Relaxed surfaces of IrP7Ba24B8O24 (Cm)

Miller indices refer to the conventional cell with roughly a = 19.1 Å, b = 11.1 Å, c = 13.7 Å, beta = 90.0°. A slab's termination, or an adsorbate's site, needn't be the most stable one. Unless it was free, the lattice is the bulk crystal's, which may come from another functional.

A (201) slab (16 B, 48 Ba, 2 Ir, 48 O and 14 P atoms), relaxed in r2SCAN with the first 53 atoms held:
128
Lattice="11.0412 0 0 5.5206 16.6962 0 0 0 31.5889" pbc="T T F"
Ir 11.041 10.867 12.658
B 8.292 14.686 13.16
B 13.79 14.686 13.16
Ba 11.041 0.555 13.336
Ba 5.521 0.701 13.477
O 7.083 15.05 13.692
O 14.999 15.05 13.692
P 2.783 2.633 13.845
P 8.258 2.633 13.845
O 9.472 15.133 13.757
O 12.611 15.133 13.757
O 3.953 6.83 13.884
O 7.088 6.83 13.884
O 9.492 6.859 13.859
O 12.59 6.859 13.859
P 5.521 10.916 13.887
Ba 11.041 4.636 14.328
Ba 5.521 4.636 14.37
B 2.748 7.265 14.423
B 8.293 7.265 14.423
O 2.745 8.111 15.531
O 8.296 8.111 15.531
Ba 5.521 13.987 15.61
O 5.521 16.425 15.635
Ba 5.521 8.14 15.735
Ba 11.041 8.179 15.701
Ba 11.041 14.163 15.733
Ba 8.154 10.829 15.948
Ba 13.929 10.829 15.948
Ba 8.035 16.562 15.856
Ba 14.048 16.562 15.856
O 5.521 0.008 16.007
B 5.521 0.838 17.115
Ba 2.756 3.351 17.223
Ba 8.286 3.351 17.223
P 11.041 5.564 17.649
O 4.318 1.25 17.672
O 6.723 1.25 17.672
P 5.521 5.418 17.663
O 9.842 9.71 17.737
O 12.241 9.71 17.737
P 8.363 13.718 17.693
P 13.719 13.718 17.693
O 4.32 9.669 17.797
O 6.721 9.669 17.797
O 1.205 1.09 18
O 9.836 1.09 18
Ba 2.756 7.479 18.259
Ba 8.285 7.479 18.259
B 11.041 10.102 18.322
B 11.041 0.651 18.44
B 5.521 10.07 18.371
O 11.041 10.879 19.473
Ba 5.521 9.072 8.067
O 5.521 11.371 8.079
Ba 2.792 5.331 8.389
Ba 8.249 5.331 8.389
B 5.521 12.068 9.247
Ba 8.351 14.266 9.444
Ba 13.731 14.266 9.444
O 4.303 4.081 9.913
O 6.738 4.081 9.913
O 9.823 4.145 9.874
O 12.259 4.145 9.874
P 3.044 7.931 9.872
P 7.998 7.931 9.872
O 4.333 12.412 9.885
O 6.708 12.412 9.885
O 9.854 12.101 10.125
O 12.228 12.101 10.125
P 5.521 16.493 10.059
P 11.041 16.586 10.144
Ba 2.778 1.782 10.406
Ba 8.264 1.782 10.406
B 5.521 4.396 10.507
B 11.041 4.453 10.465
B 11.041 11.669 10.594
Ba 8.12 10.934 11.517
Ba 13.962 10.934 11.517
Ba 11.041 7.992 11.591
O 5.521 5.068 11.732
O 11.041 5.14 11.679
Ba 5.521 7.847 11.947
Ba 5.521 13.762 11.893
Ba 2.753 5.286 11.957
Ba 8.288 5.286 11.957
O 8.333 13.9 12.022
O 13.749 13.9 12.022
Ba 11.041 14.026 11.961
Ba 5.521 13.663 19.36
O 5.521 10.852 19.515
Ba 5.521 2.726 19.615
Ba 2.895 0.023 19.729
Ba 8.147 0.023 19.729
Ba 8.276 11.087 19.66
Ba 13.806 11.087 19.66
Ba 11.041 13.612 19.673
O 2.72 2.992 19.951
O 8.321 2.992 19.951
Ba 11.041 2.901 20.157
Ir 5.521 16.427 20.398
Ba 5.521 6.274 20.906
Ba 11.041 6.398 20.859
B 2.784 3.866 21.011
B 8.258 3.866 21.011
O 1.671 4.505 21.53
O 9.37 4.505 21.53
P 2.773 8.31 21.543
P 8.268 8.31 21.543
P 5.521 0.079 21.608
O 4.012 4.131 21.614
O 7.029 4.131 21.614
O 7.061 12.538 21.701
O 15.021 12.538 21.701
O 9.493 12.539 21.773
O 12.59 12.539 21.773
Ba 5.521 10.368 22.059
Ba 11.041 10.357 22.059
B 8.259 13 22.292
B 13.824 13 22.292
Ba 5.521 14.391 22.913
Ba 5.521 2.896 23.233
O 8.215 13.882 23.322
O 13.867 13.882 23.322
Ba 11.041 14.271 23.317
Ba 3.099 5.851 23.483
Ba 7.942 5.851 23.483
O 5.521 5.527 23.674
